Relaxed structures from a DFT study of these cases:
- an O vacancy with added 2 H near the interface of amorphous Al2O3 on amorphous InGaZnO4
- an O vacancy near the interface of amorphous Al2O3 on amorphous InGaZnO4

They can include metastable forms and reference structures, such as a clean host or a free molecule. Learned potentials proposed many of the starting structures, and made any amorphous part.

A periodic cell (Al52Ga20H2In20O157Zn20, charge +2), relaxed in r2SCAN:
271
Lattice="11 0 0 0 11 0 0 0 25.6374" pbc="T T T"
O 7.557 9.466 0.25
O 0.276 9.896 0.212
Ga 8.258 3.758 0.347
O 5.579 7.108 0.514
In 2.51 3.908 0.573
Zn 3.567 0.518 0.724
Zn 7.035 0.271 0.78
Ga 5.644 5.248 1.107
O 8.903 5.344 1.097
O 1.348 7.714 1.145
In 9.42 9.08 1.072
O 5.875 3.214 1.195
In 10.908 6.12 1.204
In 3.501 7.463 1.155
O 3.797 5.339 1.366
O 9.06 2.659 1.614
O 3.33 9.766 1.59
O 0.386 0.94 1.735
O 3.085 2.168 1.68
Zn 10.957 2.86 1.667
Zn 1.448 9.662 1.846
O 0.896 4.447 2.193
O 5.791 0.281 2.351
O 8.751 10.628 2.415
O 9.63 7.532 2.54
Ga 5.769 2.107 2.605
O 6.361 5.569 2.856
Zn 8.409 5.817 2.983
Ga 10.334 0.289 3.092
O 4.292 7.673 3.108
Ga 2.828 2.011 3.48
Zn 8.84 2.875 3.531
O 0.366 9.717 3.487
In 4.247 9.857 3.504
O 1.049 6.701 3.693
O 7.153 2.074 3.822
O 4.577 2.68 3.916
Zn 4.97 4.697 4
Ga 1.314 4.86 3.996
Ga 10.729 7.961 3.981
O 2.876 0.333 4.154
O 9.348 4.558 4.249
In 7.354 10.92 4.153
Zn 2.867 7.096 4.323
In 6.021 7.319 4.331
O 1.589 2.993 4.359
O 10.081 1.46 4.476
O 6.01 9.382 4.462
O 3.183 5.169 4.587
O 7.924 6.885 4.998
Zn 1.57 10.171 5.046
O 2.94 8.825 5.134
Ga 5.698 2.43 5.531
O 6.173 4.234 5.525
O 8.768 10.053 5.454
Zn 0.121 2.943 5.684
O 10.65 8.12 5.776
O 6.563 0.891 5.947
O 0.835 4.912 5.918
In 8.29 4.979 5.974
O 5.021 6.821 6.134
In 2.775 4.074 6.433
In 9.752 0.543 6.48
O 4.123 2.349 6.604
In 8.66 8.239 6.596
O 0.807 10.754 6.732
Zn 0.277 6.54 6.765
O 9.7 2.632 7.009
In 3.859 8.304 6.954
Zn 2.723 0.938 7.12
O 1.482 2.529 7.19
O 4.119 10.407 7.323
Zn 5.65 5.398 7.37
O 9.388 6.306 7.395
O 1.731 7.692 7.619
In 6.332 10.823 7.677
O 7.412 4.428 7.79
O 7.018 8.813 7.783
Ga 0.799 9.304 7.905
O 8.422 0.407 8.132
O 4.005 4.528 8.062
In 8.074 2.548 8.496
O 6.067 1.872 8.636
Ga 4.408 2.718 8.559
O 10.1 9.048 8.623
In 0.238 3.058 8.814
Zn 8.501 5.522 9.027
O 3.318 1.181 9.138
O 4.184 8.332 9.06
Ga 3.859 10.229 9.237
O 5.943 6.122 9.26
O 1.936 9.776 9.355
O 10.924 1.132 9.56
O 9.417 3.812 9.624
Zn 2.251 7.624 9.586
In 6.303 8.156 9.65
O 5.685 10.393 9.824
O 1.728 3.901 9.976
In 9.343 10.914 9.978
Zn 1.623 0.528 10.123
Ga 9.985 7.898 10.133
O 8.314 7.073 10.229
Ga 4.693 5.285 10.302
O 4.573 3.415 10.381
O 0.496 6.936 10.381
Zn 6.099 1.284 10.55
O 8.052 1.496 10.576
O 3.207 6.412 10.757
Ga 2.905 2.995 11.159
O 9.757 9.366 11.302
In 1.275 5.35 11.565
O 2.193 1.405 11.702
In 9.182 2.856 11.667
O 3.408 9.366 11.805
Zn 7.524 6.267 11.945
O 5.443 5.928 11.997
Ga 4.24 7.507 11.963
O 5.915 8.483 11.959
O 10.958 3.724 12.142
O 5.239 1.225 12.247
O 8.134 4.531 12.391
Zn 5.037 10.329 12.354
O 2.862 4.219 12.507
O 10.14 1.133 12.757
Ga 0.961 1.31 13.038
Ga 9.817 8.908 13.089
O 8.325 7.715 13.231
Ga 2.305 9.132 13.287
Zn 4.376 4.875 13.391
O 0.579 8.263 13.395
O 3.267 7.376 13.502
Ga 5.952 2.045 13.686
O 0.708 5.572 13.682
Ga 6.717 8.438 13.743
O 7.807 2.2 13.801
Al 0.031 3.992 13.883
O 1.52 10.765 13.874
O 5.889 3.85 14.026
Al 7.78 4.062 14.052
O 6.271 10.183 14.067
O 1.002 2.596 14.334
Al 0.713 6.983 14.635
O 9.515 9.924 14.573
In 9.331 1.049 14.752
O 9.509 3.898 14.815
O 7.483 5.566 15.056
O 3.112 9.249 15.114
O 5.752 7.616 15.218
O 4.137 5.703 15.32
Al 3.663 7.522 15.304
O 5.344 1.455 15.38
O 10.262 7.254 15.58
Al 1.924 10.456 15.59
Al 6.21 10.938 15.657
O 3.079 3.39 15.825
Al 5.831 5.684 15.801
O 2.005 6.786 15.789
Al 8.716 6.484 15.981
Al 9.852 8.98 16.046
Al 1.408 2.512 16.09
Al 2.499 5.046 16.085
O 7.862 0.284 16.213
O 2.253 0.979 16.312
O 8.215 8.219 16.344
O 10.539 1.868 16.414
Al 4.617 2.772 16.393
O 0.722 4.254 16.385
O 0.488 9.684 16.372
Al 9.882 3.591 16.639
O 5.761 4.109 16.772
O 5.559 9.78 16.824
Al 6.526 8.214 16.878
O 8.123 2.846 17.131
O 8.988 5.178 17.176
O 3.993 7.679 17.299
O 6.647 6.389 17.375
Al 7.336 4.361 17.529
Al 7.972 1.212 17.701
Al 4.205 9.314 17.846
O 2.759 10.187 17.806
O 4.292 1.969 17.922
O 2.616 5.199 17.861
Al 2.661 1.056 18.143
O 1.538 2.511 18.11
Al 0.999 9.591 18.079
Al 2.727 6.876 18.274
O 10.307 3.487 18.517
Al 1.151 4.299 18.473
O 10.182 9.085 18.534
O 6.52 0.682 18.589
O 1.383 7.954 18.562
Al 10.9 1.789 18.725
O 6.764 8.543 18.682
O 9.316 0.826 18.776
O 0.829 0.161 18.907
O 0.157 5.742 18.92
Al 7.239 6.843 19.074
Al 9.496 5.028 19.198
O 7.559 4.673 19.271
O 8.954 6.821 19.325
Al 10.699 7.44 19.253
Al 5.104 1.61 19.463
Al 6.429 10.142 19.561
Al 9.503 10.292 19.639
O 4.651 9.34 19.69
O 3.371 0.92 19.897
O 3.446 6.724 19.913
O 1.904 4.204 20.304
O 5.983 6.362 20.289
O 7.959 10.073 20.443
O 0.422 1.885 20.516
O 5.88 2.912 20.523
Al 6.433 4.635 20.669
Al 4.807 7.699 20.659
Al 0.952 0.163 20.766
O 5.633 0.386 20.822
O 2.125 9.739 20.904
Al 3.789 10.522 20.93
O 9.736 4.718 20.956
Al 2.803 5.519 21.015
O 0.051 7.532 20.994
O 10.395 10.36 21.129
Al 1.283 3.02 21.469
O 6.322 8.576 21.733
Al 10.98 5.832 21.796
Al 1.619 8.18 21.794
Al 6.562 1.688 21.865
O 4.155 4.798 22.028
O 1.738 6.323 22.137
O 3.718 8.071 22.053
Al 7.705 9.687 22.123
O 8.222 2.363 22.28
O 7.173 4.893 22.301
Al 8.878 4.245 22.449
O 2.664 2.403 22.492
O 1.006 0.401 22.571
O 0.442 4.006 22.643
H 5.898 8.56 22.612
H 4.539 5.554 22.701
O 3.911 10.913 22.743
Al 10.614 10.229 22.931
O 6.947 0.075 22.986
Al 4.051 3.296 23.036
O 9.074 9.084 23.045
O 9.728 5.952 23.087
O 5.561 2.405 23.157
Al 2.478 0.794 23.321
O 0.773 8.832 23.302
Al 6.464 5.784 23.721
Al 4.161 7.652 23.703
Al 9.23 7.452 23.805
Al 5.346 10.784 23.793
Al 8.731 1.77 23.9
O 9.996 0.549 24.197
O 9.32 3.56 24.219
O 7.517 7.157 24.204
O 5.358 9.016 24.184
Al 0.117 3.934 24.346
O 4.014 3.425 24.772
O 2.819 7.873 24.771
O 2.173 0.513 24.986
Al 1.031 8.336 25.031
Al 5.707 2.62 25.06
O 6.619 4.594 25.07
O 7.5 1.952 25.185
O 0.974 5.16 25.239
O 10.236 7.642 25.246
O 5.208 0.771 25.252
Al 6.553 8.216 25.26
O 0.604 2.571 25.354
Al 0.458 0.735 25.516

A periodic cell (Al52Ga20H2In20O157Zn20, charge +2), relaxed in r2SCAN:
271
Lattice="11 0 0 0 11 0 0 0 25.6374" pbc="T T T"
Ga 8.258 3.752 0.324
O 7.546 9.512 0.287
O 0.233 9.906 0.259
In 2.538 3.921 0.507
O 5.601 7.175 0.585
Zn 6.88 0.295 0.654
Zn 3.655 0.531 0.756
O 1.407 7.672 1.014
Ga 5.676 5.273 1.107
O 8.909 5.34 1.071
O 5.893 3.237 1.181
In 10.916 6.103 1.183
In 9.368 9.089 1.169
O 3.814 5.363 1.327
In 3.547 7.461 1.256
O 3.357 9.691 1.535
O 3.089 2.205 1.628
O 9.069 2.653 1.586
O 0.428 0.943 1.742
Zn 10.966 2.855 1.665
Zn 1.486 9.666 1.832
O 5.538 0.34 2.117
O 0.905 4.444 2.18
Ga 5.787 2.091 2.575
O 9.711 7.484 2.553
O 8.849 10.535 2.621
O 6.39 5.584 2.868
Zn 8.432 5.767 2.958
Ga 10.443 0.288 3.152
O 4.379 7.704 3.173
Ga 2.881 2.006 3.43
In 4.383 9.893 3.445
Zn 8.828 2.811 3.511
O 0.465 9.684 3.495
O 1.193 6.712 3.643
O 7.152 1.931 3.795
O 4.619 2.672 3.905
O 2.928 0.298 4.04
Zn 5.038 4.699 4.041
Ga 1.37 4.848 3.965
Ga 10.836 7.916 3.98
O 9.288 4.513 4.23
O 6.199 9.462 4.342
O 1.661 2.966 4.352
Zn 2.972 7.095 4.422
In 6.132 7.38 4.353
In 7.646 10.94 4.438
O 10.071 1.481 4.466
O 3.229 5.155 4.585
Zn 1.685 10.142 5.021
O 8.001 6.92 5.062
O 3.081 8.838 5.195
Ga 5.721 2.364 5.535
O 6.216 4.163 5.538
Zn 0.086 2.797 5.627
O 0.807 4.827 5.839
O 10.759 8.048 5.77
O 8.958 10.13 5.831
In 8.298 4.979 5.975
O 6.685 0.927 6.094
O 5.107 6.787 6.12
In 2.756 3.958 6.343
O 4.115 2.247 6.559
Zn 0.338 6.443 6.745
In 8.783 8.21 6.715
O 1.004 10.665 6.763
In 3.992 8.265 7.008
In 9.959 0.42 7.107
Zn 2.753 0.841 7.123
O 9.71 2.544 7.112
O 1.461 2.461 7.159
Zn 5.646 5.338 7.385
O 9.462 6.228 7.4
O 4.233 10.352 7.407
O 1.861 7.535 7.602
O 7.435 4.436 7.807
O 7.018 8.771 7.809
Ga 0.922 9.133 7.832
In 6.389 10.812 7.815
O 3.968 4.461 7.981
O 8.373 0.364 8.517
In 8.03 2.558 8.547
Ga 4.351 2.684 8.52
O 10.193 8.899 8.454
O 6.019 1.886 8.657
In 0.229 3.063 8.766
Zn 8.54 5.528 9.032
O 3.289 1.147 9.11
O 4.229 8.269 9.127
O 10.867 0.997 9.276
O 5.923 6.056 9.286
O 1.964 9.683 9.338
Ga 3.872 10.162 9.309
Zn 2.258 7.522 9.592
O 9.455 3.843 9.651
In 6.334 8.101 9.669
Zn 1.572 0.482 9.966
O 1.65 3.893 10.005
O 5.647 10.41 9.974
Ga 9.999 7.944 10.067
O 8.324 7.09 10.215
O 4.505 3.38 10.374
Ga 4.691 5.245 10.355
O 0.472 6.925 10.393
In 9.313 0.226 10.49
Zn 5.964 1.435 10.586
O 7.898 1.783 10.695
O 3.18 6.339 10.795
Ga 2.838 2.974 11.16
O 9.75 9.363 11.276
O 2.076 1.367 11.573
In 1.208 5.323 11.614
In 9.143 3.089 11.698
O 3.424 9.327 11.777
O 5.406 5.886 12.035
Zn 7.489 6.372 11.973
Ga 4.224 7.473 11.972
O 5.93 8.412 11.989
Zn 5.094 10.303 12.238
O 5.154 1.223 12.292
O 10.973 3.657 12.305
O 10.056 1.018 12.443
O 8.101 4.668 12.476
O 2.798 4.141 12.562
Ga 0.858 1.256 12.907
Ga 9.811 8.914 13.072
O 8.314 7.763 13.259
Ga 2.302 9.122 13.254
Zn 4.335 4.822 13.413
O 0.556 8.273 13.394
O 3.233 7.37 13.5
Ga 5.948 2.01 13.701
O 0.621 5.598 13.663
O 7.813 2.206 13.771
Ga 6.694 8.451 13.795
O 1.49 10.753 13.795
O 5.867 3.815 14.046
Al 0.046 3.993 14.099
Al 7.722 4.09 14.095
O 6.276 10.204 14.067
O 0.722 2.335 14.36
O 9.52 9.996 14.531
Al 0.664 6.998 14.635
In 9.337 1.111 14.752
O 9.407 3.854 14.869
O 7.432 5.599 15.078
O 3.062 9.252 15.099
O 5.705 7.623 15.237
O 4.095 5.693 15.314
Al 3.618 7.523 15.303
O 5.342 1.455 15.402
Al 1.865 10.466 15.525
O 10.21 7.279 15.578
Al 6.206 10.937 15.67
O 3.032 3.359 15.764
Al 5.785 5.713 15.831
O 1.962 6.781 15.775
O 0.659 4.234 16.013
Al 2.437 5.024 16.035
Al 8.662 6.512 16.013
Al 9.808 9.018 16.007
Al 1.355 2.482 16.074
O 7.861 0.32 16.211
O 2.197 0.96 16.304
O 8.172 8.267 16.323
O 0.441 9.71 16.349
Al 4.581 2.778 16.382
O 10.475 1.881 16.54
Al 9.784 3.603 16.681
O 5.702 4.133 16.794
O 5.532 9.774 16.82
Al 6.503 8.223 16.913
O 8.056 2.881 17.222
O 8.934 5.203 17.212
O 3.94 7.67 17.283
O 6.62 6.41 17.388
Al 7.253 4.396 17.613
Al 7.934 1.22 17.724
O 2.492 5.177 17.814
Al 4.164 9.31 17.827
O 2.731 10.193 17.812
O 4.251 1.968 17.908
Al 2.62 1.06 18.133
O 1.515 2.573 18.055
Al 0.969 9.611 18.056
Al 2.653 6.863 18.238
O 10.314 3.545 18.512
O 1.339 7.969 18.523
O 6.48 0.646 18.573
O 10.175 9.117 18.561
Al 10.863 1.807 18.654
Al 1.146 4.3 18.652
O 6.752 8.54 18.7
O 9.282 0.861 18.8
O 0.82 0.201 18.868
O 0.134 5.764 18.936
Al 7.215 6.818 19.131
Al 9.457 5.074 19.23
O 7.452 4.781 19.34
Al 10.692 7.467 19.279
Al 5.087 1.596 19.442
O 8.943 6.863 19.357
Al 6.409 10.123 19.578
Al 9.495 10.328 19.645
O 4.612 9.347 19.664
O 3.33 0.94 19.894
O 3.375 6.739 19.878
O 1.886 4.231 20.345
O 5.917 6.44 20.306
O 7.957 10.108 20.436
O 0.437 1.919 20.474
O 5.939 2.858 20.451
Al 4.737 7.725 20.602
Al 0.968 0.197 20.738
O 5.6 0.364 20.815
Al 6.146 4.675 20.776
O 2.113 9.743 20.897
Al 3.772 10.541 20.914
O 9.741 4.732 20.968
Al 2.908 5.494 21.041
O 0.111 7.506 21.016
O 10.408 10.395 21.121
Al 1.289 3.008 21.492
O 4.357 4.668 21.69
O 6.321 8.648 21.713
Al 6.59 1.719 21.802
Al 0.027 5.803 21.828
Al 1.662 8.167 21.795
O 3.72 8.081 22.043
Al 7.725 9.71 22.112
O 1.817 6.299 22.18
O 8.237 2.4 22.255
O 7.121 4.936 22.313
Al 8.816 4.277 22.423
O 2.688 2.447 22.507
O 1.03 0.446 22.554
O 0.459 4.019 22.646
H 5.879 8.666 22.579
O 3.889 10.921 22.725
Al 4.118 3.389 22.911
Al 10.629 10.265 22.91
O 6.993 0.122 22.956
O 9.091 9.099 23.03
O 5.588 2.43 23.098
O 9.741 5.972 23.093
Al 2.496 0.847 23.331
O 0.783 8.85 23.316
Al 4.302 7.563 23.624
Al 6.402 5.835 23.712
Al 5.366 10.844 23.706
Al 9.203 7.464 23.795
Al 8.729 1.78 23.869
O 10.011 0.565 24.182
O 9.318 3.57 24.21
O 7.507 7.187 24.217
O 5.377 9.083 24.171
Al 0.107 3.93 24.336
O 4.043 3.522 24.675
O 2.938 8.174 24.716
H 3.165 9.119 24.796
O 2.195 0.449 24.993
Al 5.708 2.697 24.996
Al 0.87 8.386 25.047
O 5.184 0.841 25.142
O 7.489 1.981 25.149
O 6.605 4.632 25.058
O 0.977 5.165 25.214
O 0.632 2.568 25.335
O 10.17 7.672 25.268
Al 6.548 8.259 25.261
Al 0.475 0.738 25.523

A periodic cell (Al52Ga20H2In20O157Zn20, charge +4), relaxed in HSE06:
271
Lattice="11 0 0 0 11 0 0 0 25.6374" pbc="T T T"
O 0.164 9.876 0.202
O 5.447 7.179 0.326
O 7.523 9.183 0.474
In 2.555 4.009 0.634
Zn 3.58 0.586 0.704
Ga 8.197 3.305 0.729
O 1.373 7.568 0.93
Ga 5.653 5.417 0.987
In 3.481 7.593 1.037
O 8.94 4.983 1.088
In 10.911 6.013 1.072
In 9.45 8.92 1.131
O 6.213 3.184 1.253
O 3.832 5.432 1.377
O 3.234 9.755 1.519
O 2.975 2.223 1.648
O 0.402 0.821 1.754
Zn 10.955 2.793 1.759
Zn 1.399 9.943 1.82
O 9.089 2.307 1.964
Zn 6.847 10.188 1.96
O 5.314 0.291 2.183
O 0.881 4.428 2.171
O 9.706 7.312 2.494
Ga 5.794 1.992 2.562
O 8.742 10.338 2.638
O 6.382 5.681 2.766
Zn 8.411 5.664 2.874
O 4.354 7.763 3.049
Ga 10.258 0.288 3.099
O 0.327 9.654 3.448
Ga 2.839 2.001 3.457
In 4.188 9.88 3.481
O 1.191 6.69 3.649
O 4.599 2.662 3.832
Zn 8.753 2.754 3.809
O 7.058 1.816 3.896
Zn 5.016 4.685 3.921
Ga 10.808 7.856 3.919
O 6.292 9.503 3.926
Ga 1.35 4.846 3.975
O 2.804 0.314 4.122
O 1.566 2.959 4.314
O 9.207 4.523 4.264
Zn 2.993 7.082 4.309
In 6.096 7.41 4.252
O 9.985 1.342 4.552
O 3.223 5.126 4.557
In 7.639 10.94 4.697
Zn 1.521 10.064 5.008
O 7.909 7.016 5.108
O 3.045 8.841 5.145
Ga 5.697 2.383 5.502
O 6.186 4.188 5.454
Zn 0.103 2.696 5.653
O 10.709 8.046 5.705
O 0.818 4.841 5.855
In 8.23 5.092 5.953
O 8.94 10.136 5.996
O 5.083 6.872 6.053
O 6.604 0.942 6.212
In 2.74 3.998 6.348
O 4.105 2.295 6.53
Zn 0.329 6.481 6.695
In 8.769 8.212 6.752
O 0.99 10.665 6.79
In 3.952 8.297 6.989
Zn 2.769 0.851 7.067
O 9.727 2.483 7.146
O 1.47 2.478 7.156
In 9.97 0.377 7.283
Zn 5.608 5.375 7.312
O 9.442 6.27 7.383
O 4.235 10.361 7.402
O 1.862 7.584 7.592
O 7.416 4.452 7.747
O 7.029 8.845 7.874
Ga 0.938 9.164 7.879
O 3.963 4.489 7.967
In 6.373 10.869 7.964
In 8.023 2.597 8.527
Ga 4.333 2.707 8.502
O 10.202 8.95 8.469
O 8.347 0.417 8.634
O 6.018 1.969 8.716
In 0.227 3.081 8.741
Zn 8.501 5.572 8.984
O 3.266 1.184 9.059
O 4.246 8.316 9.114
O 5.922 6.073 9.229
Ga 3.861 10.203 9.298
O 10.837 1.039 9.358
O 1.976 9.715 9.37
O 9.444 3.897 9.587
Zn 2.257 7.564 9.586
In 6.325 8.091 9.659
Zn 1.577 0.527 9.951
O 1.61 3.966 9.967
O 5.567 10.536 10.048
Ga 9.977 8.015 10.087
O 8.327 7.114 10.208
Ga 4.672 5.283 10.287
O 4.453 3.424 10.365
O 0.461 7.009 10.405
In 9.28 0.309 10.601
Zn 5.938 1.619 10.67
O 7.907 1.883 10.767
O 3.186 6.384 10.769
Ga 2.774 3.046 11.131
O 9.709 9.42 11.313
O 2.058 1.428 11.547
In 9.184 3.242 11.608
In 1.188 5.41 11.581
O 3.454 9.35 11.811
Ga 4.242 7.534 11.928
O 5.965 8.425 11.926
O 5.402 5.913 11.971
Zn 7.481 6.413 11.953
O 0.004 3.709 12.249
Zn 5.098 10.407 12.209
O 5.123 1.361 12.38
O 2.726 4.2 12.539
O 8.088 4.706 12.489
O 10.07 1.102 12.56
Ga 0.912 1.278 12.933
Ga 9.81 8.918 13.099
Zn 4.226 4.985 13.313
O 8.312 7.758 13.284
Ga 2.325 9.121 13.26
O 0.573 8.316 13.402
O 3.274 7.339 13.474
O 0.583 5.667 13.635
Ga 5.833 2.164 13.814
Ga 6.683 8.477 13.75
O 1.58 10.787 13.784
O 7.684 2.27 13.862
Al 0.155 4.015 14.027
O 6.267 10.232 14.011
Al 7.826 4.072 14.089
O 5.815 4.023 14.152
O 0.929 2.432 14.322
O 9.496 10.033 14.522
Al 0.673 7.04 14.646
In 9.295 1.151 14.659
O 9.518 3.776 14.774
O 5.715 7.557 15.139
O 3.111 9.241 15.082
O 7.524 5.455 15.207
O 4.05 5.676 15.328
Al 3.66 7.503 15.274
O 5.313 1.478 15.497
Al 5.747 5.34 15.547
Al 1.951 10.5 15.5
O 10.223 7.354 15.593
Al 6.231 10.947 15.615
O 1.979 6.81 15.774
O 3.072 3.394 15.928
O 0.715 4.275 15.991
Al 8.672 6.589 16.009
Al 9.792 9.085 16.015
O 7.873 0.389 16.143
Al 1.428 2.509 16.062
Al 2.44 5.067 16.1
O 0.478 9.75 16.226
O 2.281 0.992 16.314
O 8.133 8.305 16.26
O 10.569 1.926 16.511
Al 4.53 2.701 16.567
Al 9.919 3.672 16.579
O 5.569 9.77 16.742
Al 6.439 8.134 16.809
O 5.706 4.044 16.869
O 8.162 2.979 17.127
O 9.137 5.289 17.158
O 4.019 7.683 17.297
Al 7.353 4.529 17.429
O 6.749 6.368 17.36
Al 7.996 1.31 17.617
Al 4.191 9.364 17.742
O 2.713 10.177 17.73
O 2.462 5.256 17.9
Al 0.965 9.645 17.902
O 1.581 2.575 18.091
Al 2.542 0.979 18.192
O 4.204 1.872 18.154
Al 2.756 6.931 18.309
O 10.132 9.183 18.337
O 10.45 3.652 18.418
Al 10.867 1.859 18.503
O 1.373 8.019 18.452
O 6.608 0.681 18.565
O 6.762 8.524 18.614
O 0.768 0.225 18.718
O 9.303 0.944 18.712
Al 1.214 4.272 18.745
Al 7.301 6.879 19.032
Al 9.528 5.097 19.089
Al 10.721 7.595 19.113
O 7.656 4.799 19.185
O 0.264 5.834 19.296
O 9.043 6.904 19.275
Al 5.443 1.739 19.37
O 4.598 9.496 19.508
Al 6.404 10.019 19.547
Al 9.487 10.393 19.519
O 3.5 6.756 19.99
O 2.764 0.479 20.16
O 6.125 6.443 20.342
O 0.361 2.001 20.392
O 6.074 3.053 20.423
O 1.952 4.131 20.428
O 7.967 10.197 20.378
Al 1.003 0.382 20.582
Al 6.673 4.748 20.66
O 5.456 0.654 20.805
O 9.779 4.659 20.816
Al 4.888 7.73 20.752
O 0.08 7.879 20.815
O 10.497 10.445 20.921
Al 2.775 5.531 21.04
Al 3.969 10.495 20.983
Al 10.792 6.103 21.305
O 5.988 9.067 21.393
Al 1.168 2.988 21.547
O 3.093 8.853 21.689
Al 6.543 1.9 21.808
Al 1.431 8.091 21.923
O 1.554 6.306 22
Al 7.502 9.741 22.009
O 4.016 4.828 22.147
O 8.3 2.255 22.201
O 7.416 4.764 22.237
Al 9.157 3.9 22.266
O 1.192 0.127 22.366
O 2.582 2.424 22.582
H 4.363 5.638 22.607
O 4.735 7.195 22.618
O 10.978 3.473 22.712
O 9.811 6.319 22.712
Al 10.557 10.241 22.708
H 5.659 7.104 22.886
O 8.916 9.195 22.868
O 3.961 10.833 22.904
O 7.035 0.244 22.991
O 5.523 2.498 23.099
Al 3.98 3.338 23.136
Al 2.448 0.782 23.325
O 0.476 8.765 23.275
Al 3.937 8.748 23.362
Al 9.332 7.64 23.642
Al 8.458 1.315 23.726
Al 5.477 0.023 23.905
Al 7.648 5.296 23.932
O 9.961 0.425 23.974
O 9.083 4.243 24.106
O 7.607 7.093 24.111
O 5.495 9.259 24.177
Al 10.816 3.861 24.407
O 2.744 8.344 24.54
O 4.022 3.503 24.845
O 1.992 0.673 24.969
O 7.603 2.145 24.999
O 6.426 4.659 25.02
Al 0.957 8.406 25.011
Al 5.777 2.775 25.061
Al 6.557 8.157 25.108
O 5.133 1.041 25.221
O 0.967 4.923 25.163
O 10.171 7.594 25.215
O 10.867 2.453 25.418
Al 0.263 0.713 25.475
